Relaxed structures: P63/mmc Mo2GaC(0001) on I4/mcm Ta2Si(112)

6 cells of Mo2GaC(0001) on 1 of Ta2Si(112), with [1-100] along [11-1]; the film is strained by −4.7% and −4.8% in the plane and +6.5% along its normal. The learned potential PET-MAD placed the film on the substrate, for up to three pairs of terminations. DFT then relaxed up to 6 Å on each side of the interface, with the rest of the substrate held and the rest of the film rigid, and the same atoms of each slab alone.

The interface (12 C, 12 Ga, 24 Mo, 12 Si and 24 Ta atoms), relaxed in r2SCAN+rVV10:
84
Lattice="5.0281 0 0 0 8.7009 0 0 0 38.4" pbc="T T F"
Ta 1.909 6.529 6.609
Si 3.271 0.028 6.745
Si 3.269 4.323 6.744
Ta 0.795 0.766 7.12
Ta 0.794 3.595 7.12
Ta 4.459 6.526 7.715
Ta 3.132 2.177 8.29
Si 4.379 0.017 9.136
Si 4.38 4.337 9.137
Ta 1.904 5.105 9.118
Ta 1.904 7.948 9.111
Ta 0.715 2.176 9.816
Ta 4.342 6.527 10.612
Si 0.62 0.006 11.28
Ta 3.139 0.798 11.295
Ta 3.139 3.55 11.292
Si 0.619 4.347 11.283
Ta 1.888 6.526 11.985
Ta 0.585 2.175 12.74
Si 1.881 4.364 13.467
Ta 4.398 5.12 13.458
Ta 4.399 7.939 13.46
Si 1.882 8.693 13.468
Ta 3.162 2.18 14.129
Ta 1.789 6.531 14.983
Ta 0.582 0.724 15.645
Ta 0.583 3.636 15.64
Si 3.129 4.413 15.648
Si 3.129 8.65 15.649
Ta 4.426 6.533 16.548
Ta 3.176 2.183 16.941
Ta 1.855 5.026 17.844
Ta 1.868 8.046 17.854
Ta 0.72 2.191 18.057
Si 4.354 4.372 18.124
Si 4.37 8.698 18.135
Mo 3.127 2.226 19.618
Mo 0.682 6.568 20.067
Mo 0.65 0.765 20.343
Mo 0.651 3.672 20.331
Mo 3.17 5.096 20.333
Mo 3.172 8.039 20.351
C 3.967 0.822 21.516
C 1.557 2.22 21.5
C 3.967 3.621 21.511
C 1.47 5.165 21.528
C 4.036 6.569 21.518
C 1.466 7.971 21.534
Mo 2.333 0.773 22.809
Mo 4.85 2.221 22.794
Mo 2.334 3.664 22.806
Mo 4.834 5.111 22.809
Mo 2.334 6.566 22.8
Mo 4.832 8.026 22.813
Ga 0.653 0.769 24.986
Ga 3.167 2.219 24.986
Ga 0.653 3.67 24.986
Ga 3.167 5.12 24.986
Ga 0.653 6.57 24.986
Ga 3.167 8.02 24.986
Mo 2.334 0.77 27.159
Mo 4.848 2.22 27.159
Mo 2.334 3.67 27.159
Mo 4.848 5.12 27.159
Mo 2.334 6.57 27.159
Mo 4.848 8.02 27.159
C 4.008 0.774 28.466
C 1.494 2.224 28.466
C 4.008 3.674 28.466
C 1.494 5.124 28.466
C 4.008 6.574 28.466
C 1.494 8.024 28.466
Mo 0.648 0.776 29.74
Mo 3.162 2.226 29.74
Mo 0.648 3.676 29.74
Mo 3.162 5.127 29.74
Mo 0.648 6.577 29.74
Mo 3.162 8.027 29.74
Ga 2.322 0.777 31.9
Ga 4.836 2.227 31.9
Ga 2.322 3.677 31.9
Ga 4.836 5.127 31.9
Ga 2.322 6.577 31.9
Ga 4.836 8.028 31.9

The slab of I4/mcm Ta2Si(112) alone (12 Si and 24 Ta atoms), relaxed in r2SCAN+rVV10:
36
Lattice="5.0281 0 0 0 8.7009 0 0 0 25.6" pbc="T T F"
Ta 1.909 6.529 7.044
Si 3.271 0.028 7.18
Si 3.269 4.323 7.179
Ta 0.795 0.766 7.556
Ta 0.794 3.595 7.555
Ta 4.459 6.526 8.15
Ta 3.132 2.177 8.725
Ta 1.904 7.948 9.546
Si 4.379 0.017 9.571
Si 4.38 4.337 9.573
Ta 1.904 5.105 9.553
Ta 0.715 2.176 10.252
Ta 4.342 6.527 11.047
Si 0.62 0.006 11.716
Ta 3.139 0.798 11.73
Ta 3.139 3.55 11.727
Si 0.619 4.347 11.718
Ta 1.888 6.526 12.42
Ta 0.585 2.175 13.175
Si 1.871 4.356 13.894
Ta 4.385 5.114 13.882
Ta 4.386 7.938 13.881
Si 1.871 8.695 13.894
Ta 3.155 2.175 14.581
Ta 1.799 6.526 15.373
Ta 0.609 0.736 16.088
Ta 0.609 3.615 16.087
Si 3.147 4.367 16.066
Si 3.148 8.684 16.065
Ta 4.393 6.525 16.935
Ta 3.122 2.175 17.516
Ta 1.739 5.115 18.084
Ta 1.738 7.933 18.081
Ta 0.631 2.175 18.53
Si 4.3 4.374 18.455
Si 4.3 8.677 18.455

The strained slab of P63/mmc Mo2GaC(0001) alone (12 C, 12 Ga and 24 Mo atoms), relaxed in r2SCAN+rVV10:
48
Lattice="5.0281 0 0 0 8.7009 0 0 0 25.6" pbc="T T F"
Mo 0.569 0.832 7.014
Mo 3.083 2.282 7.015
Mo 0.569 3.732 7.015
Mo 3.083 5.182 7.014
Mo 0.569 6.632 7.015
Mo 3.083 8.082 7.014
C 3.945 0.831 8.246
C 1.43 2.282 8.246
C 3.945 3.733 8.246
C 1.432 5.182 8.246
C 3.944 6.632 8.246
C 1.431 8.083 8.246
Mo 2.287 0.832 9.55
Mo 4.801 2.282 9.55
Mo 2.287 3.732 9.55
Mo 4.801 5.182 9.55
Mo 2.287 6.632 9.55
Mo 4.801 8.082 9.55
Ga 0.599 0.831 11.717
Ga 3.113 2.281 11.717
Ga 0.599 3.731 11.717
Ga 3.113 5.181 11.717
Ga 0.599 6.632 11.717
Ga 3.113 8.082 11.717
Mo 2.28 0.831 13.89
Mo 4.794 2.281 13.89
Mo 2.28 3.732 13.89
Mo 4.794 5.182 13.89
Mo 2.28 6.632 13.89
Mo 4.794 8.082 13.89
C 3.954 0.836 15.196
C 1.44 2.286 15.196
C 3.954 3.736 15.196
C 1.44 5.186 15.196
C 3.954 6.636 15.196
C 1.44 8.086 15.196
Mo 0.594 0.838 16.471
Mo 3.109 2.288 16.471
Mo 0.594 3.738 16.471
Mo 3.109 5.188 16.471
Mo 0.594 6.638 16.471
Mo 3.109 8.089 16.471
Ga 2.268 0.839 18.631
Ga 4.782 2.289 18.631
Ga 2.268 3.739 18.631
Ga 4.782 5.189 18.631
Ga 2.268 6.639 18.631
Ga 4.782 8.089 18.631

The interface (12 C, 12 Ga, 24 Mo, 12 Si and 24 Ta atoms), relaxed in r2SCAN+rVV10:
84
Lattice="5.0281 0 0 0 8.7009 0 0 0 40.32" pbc="T T F"
Ta 3.065 2.181 7.285
Ta 1.736 6.527 8.127
Si 3.229 4.441 8.314
Si 3.228 8.615 8.303
Ta 0.721 0.779 8.515
Ta 0.725 3.577 8.505
Ta 4.421 6.53 9.305
Ta 3.086 2.178 9.928
Si 4.394 0.029 10.649
Si 4.398 4.324 10.646
Ta 1.909 5.104 10.657
Ta 1.908 7.946 10.652
Ta 0.688 2.175 11.333
Ta 4.328 6.526 12.159
Si 0.604 0 12.822
Ta 3.118 0.753 12.822
Ta 3.118 3.597 12.822
Si 0.604 4.351 12.822
Ta 1.888 6.526 13.535
Ta 0.585 2.175 14.29
Si 1.863 4.355 15.007
Ta 4.382 5.114 15.017
Ta 4.382 7.938 15.017
Si 1.863 8.697 15.007
Ta 3.142 2.175 15.684
Ta 1.829 6.526 16.481
Si 3.141 0.026 17.17
Ta 0.603 0.773 17.179
Ta 0.603 3.578 17.178
Si 3.141 4.324 17.17
Ta 4.382 6.526 17.959
Ta 2.992 2.175 18.704
Ta 1.834 5.071 19.223
Ta 1.833 7.981 19.223
Si 4.364 4.362 19.446
Si 4.363 8.689 19.446
Mo 0.552 2.175 20.1
Mo 2.999 6.526 21.314
Mo 3.014 0.793 21.496
Mo 3.014 3.558 21.496
Mo 0.505 4.985 21.614
Mo 0.505 8.068 21.614
C 1.31 0.807 22.734
C 3.9 2.176 22.745
C 1.31 3.545 22.734
C 3.804 5.073 22.744
C 1.365 6.526 22.715
C 3.804 7.979 22.744
Mo 4.68 0.735 24.014
Mo 2.162 2.176 23.995
Mo 4.68 3.617 24.014
Mo 2.154 5.073 24.012
Mo 4.681 6.526 24.008
Mo 2.154 7.98 24.012
Ga 2.997 0.725 26.194
Ga 0.483 2.175 26.194
Ga 2.997 3.625 26.194
Ga 0.483 5.076 26.194
Ga 2.997 6.526 26.194
Ga 0.483 7.976 26.194
Mo 4.678 0.725 28.367
Mo 2.164 2.176 28.367
Mo 4.678 3.626 28.367
Mo 2.164 5.076 28.367
Mo 4.678 6.526 28.367
Mo 2.164 7.976 28.367
C 1.324 0.73 29.673
C 3.838 2.18 29.673
C 1.324 3.63 29.673
C 3.838 5.08 29.673
C 1.324 6.53 29.673
C 3.838 7.98 29.673
Mo 2.992 0.732 30.948
Mo 0.478 2.182 30.948
Mo 2.992 3.632 30.948
Mo 0.478 5.082 30.948
Mo 2.992 6.533 30.948
Mo 0.478 7.983 30.948
Ga 4.666 0.733 33.108
Ga 2.152 2.183 33.108
Ga 4.666 3.633 33.108
Ga 2.152 5.083 33.108
Ga 4.666 6.533 33.108
Ga 2.152 7.984 33.108

The slab of I4/mcm Ta2Si(112) alone (12 Si and 24 Ta atoms), relaxed in r2SCAN+rVV10:
36
Lattice="5.0281 0 0 0 8.7009 0 0 0 25.6" pbc="T T F"
Ta 3.065 2.181 6.742
Ta 1.736 6.527 7.585
Si 3.229 4.441 7.771
Si 3.228 8.615 7.76
Ta 0.721 0.779 7.972
Ta 0.725 3.577 7.962
Ta 4.421 6.53 8.763
Ta 3.086 2.178 9.386
Si 4.394 0.029 10.107
Si 4.398 4.324 10.104
Ta 1.909 5.104 10.115
Ta 1.908 7.946 10.11
Ta 0.688 2.175 10.79
Ta 4.328 6.526 11.617
Si 0.604 0 12.279
Ta 3.118 0.753 12.279
Ta 3.118 3.597 12.279
Si 0.604 4.351 12.279
Ta 1.888 6.526 12.992
Ta 0.585 2.175 13.747
Si 1.86 4.354 14.462
Ta 4.373 5.11 14.467
Ta 4.374 7.942 14.467
Si 1.86 8.698 14.462
Ta 3.151 2.175 15.157
Ta 1.765 6.526 15.922
Si 3.162 4.373 16.619
Si 3.161 8.679 16.619
Ta 0.644 0.751 16.664
Ta 0.645 3.6 16.664
Ta 4.341 6.526 17.512
Ta 2.952 2.175 17.969
Ta 1.753 5.174 18.613
Ta 1.754 7.878 18.614
Si 4.258 0.058 18.903
Si 4.258 4.292 18.903

The interface (12 C, 12 Ga, 24 Mo, 12 Si and 24 Ta atoms), relaxed in r2SCAN+rVV10:
84
Lattice="5.0281 0 0 0 8.7009 0 0 0 38.4" pbc="T T F"
Si 3.297 4.392 6.562
Si 3.303 8.662 6.56
Ta 0.777 0.84 6.83
Ta 0.773 3.519 6.829
Ta 4.55 6.526 7.454
Ta 3.156 2.176 7.997
Si 4.384 0.031 8.821
Si 4.383 4.323 8.821
Ta 1.884 5.106 8.784
Ta 1.885 7.946 8.779
Ta 0.73 2.176 9.539
Ta 4.336 6.528 10.255
Ta 3.139 0.787 10.967
Ta 3.138 3.562 10.964
Si 0.62 4.359 10.966
Si 0.622 8.694 10.965
Ta 1.888 6.526 11.662
Ta 0.585 2.175 12.418
Si 1.868 0 13.131
Si 1.868 4.351 13.131
Ta 4.382 5.104 13.131
Ta 4.382 7.948 13.131
Ta 3.164 2.175 13.825
Ta 1.843 6.526 14.59
Ta 0.58 0.745 15.346
Ta 0.58 3.605 15.346
Si 3.106 4.376 15.34
Si 3.106 8.675 15.34
Ta 4.44 6.526 15.919
Ta 3.205 2.175 16.659
Ta 1.874 5.004 17.669
Ta 1.873 8.045 17.668
Si 4.336 0.218 17.868
Ta 0.859 2.174 17.918
Si 4.336 4.131 17.868
Ta 4.543 6.525 18.434
Mo 3.268 2.173 19.59
Mo 0.808 0.684 20.197
Mo 0.808 3.663 20.197
Mo 3.27 5.053 20.345
Mo 3.27 7.994 20.345
Mo 0.854 6.524 20.453
C 4.117 0.81 21.42
C 1.678 2.174 21.363
C 4.117 3.537 21.42
C 1.627 5.025 21.625
C 4.135 6.524 21.622
C 1.627 8.023 21.625
Mo 5.004 2.174 22.742
Mo 2.494 0.793 22.78
Mo 2.495 3.554 22.78
Mo 4.965 5.015 22.826
Mo 4.965 8.033 22.826
Mo 2.48 6.524 22.861
Ga 0.801 0.723 24.988
Ga 3.315 2.173 24.988
Ga 0.801 3.623 24.988
Ga 3.315 5.073 24.988
Ga 0.801 6.523 24.988
Ga 3.315 7.973 24.988
Mo 2.482 0.723 27.161
Mo 4.996 2.173 27.161
Mo 2.482 3.623 27.161
Mo 4.996 5.074 27.161
Mo 2.482 6.524 27.161
Mo 4.996 7.974 27.161
C 4.156 0.727 28.467
C 1.642 2.177 28.467
C 4.156 3.628 28.467
C 1.642 5.078 28.467
C 4.156 6.528 28.467
C 1.642 7.978 28.467
Mo 0.796 0.73 29.741
Mo 3.31 2.18 29.741
Mo 0.796 3.63 29.741
Mo 3.31 5.08 29.741
Mo 0.796 6.53 29.741
Mo 3.31 7.981 29.741
Ga 2.47 0.73 31.901
Ga 4.984 2.18 31.901
Ga 2.47 3.631 31.901
Ga 4.984 5.081 31.901
Ga 2.47 6.531 31.901
Ga 4.984 7.981 31.901

The slab of I4/mcm Ta2Si(112) alone (12 Si and 24 Ta atoms), relaxed in r2SCAN+rVV10:
36
Lattice="5.0281 0 0 0 8.7009 0 0 0 25.6" pbc="T T F"
Si 3.297 4.392 6.746
Si 3.303 8.662 6.743
Ta 0.777 0.84 7.014
Ta 0.773 3.519 7.012
Ta 4.55 6.526 7.638
Ta 3.156 2.176 8.18
Si 4.384 0.031 9.004
Si 4.383 4.323 9.005
Ta 1.884 5.106 8.967
Ta 1.885 7.946 8.963
Ta 0.73 2.176 9.723
Ta 4.336 6.528 10.439
Ta 3.138 3.562 11.148
Si 0.62 4.359 11.15
Si 0.622 8.694 11.149
Ta 3.139 0.787 11.15
Ta 1.888 6.526 11.846
Ta 0.585 2.175 12.601
Si 1.868 0 13.314
Si 1.868 4.351 13.314
Ta 4.382 5.104 13.314
Ta 4.382 7.948 13.314
Ta 3.161 2.175 14.05
Ta 1.827 6.526 14.789
Ta 0.571 0.742 15.5
Ta 0.571 3.61 15.504
Si 3.108 4.381 15.525
Si 3.107 8.671 15.521
Ta 4.439 6.525 16.235
Ta 3.123 2.174 16.924
Ta 1.782 5.108 17.669
Ta 1.785 7.948 17.671
Si 4.299 0.06 17.837
Si 4.294 4.286 17.863
Ta 0.733 2.173 18.018
Ta 4.638 6.531 18.889
